Relaxed crystal structures

Cu2SiTe2Se (Cmc21), relaxed in r2SCANh:
{"group": "Cmc2_1", "cell": {"a": 12.338, "b": 7.027, "c": 6.675}, "sites": [["Cu", "8b", 0.1554, 0.1736, 0], ["Si", "4a", 0, 0.3456, 0.496], ["Te", "8b", 0.1645, 0.1745, 0.3816], ["Se", "4a", 0, 0.3422, 0.8634]]}
